Relaxed crystal structures

TlFe(SO4)2 (C2/m), relaxed in r2SCAN+U:
{"group": "C2/m", "cell": {"a": 8.764, "b": 5.116, "c": 8.239, "beta": 90.36}, "sites": [["Tl", "2a", 0, 0, 0], ["Fe", "2c", 0, 0, 0.5], ["S", "4i", 0.3197, 0, 0.2983], ["O", "4i", 0.1499, 0, 0.3156], ["O", "4i", 0.3566, 0, 0.1268], ["O", "8j", 0.1205, 0.2645, 0.6199]]}
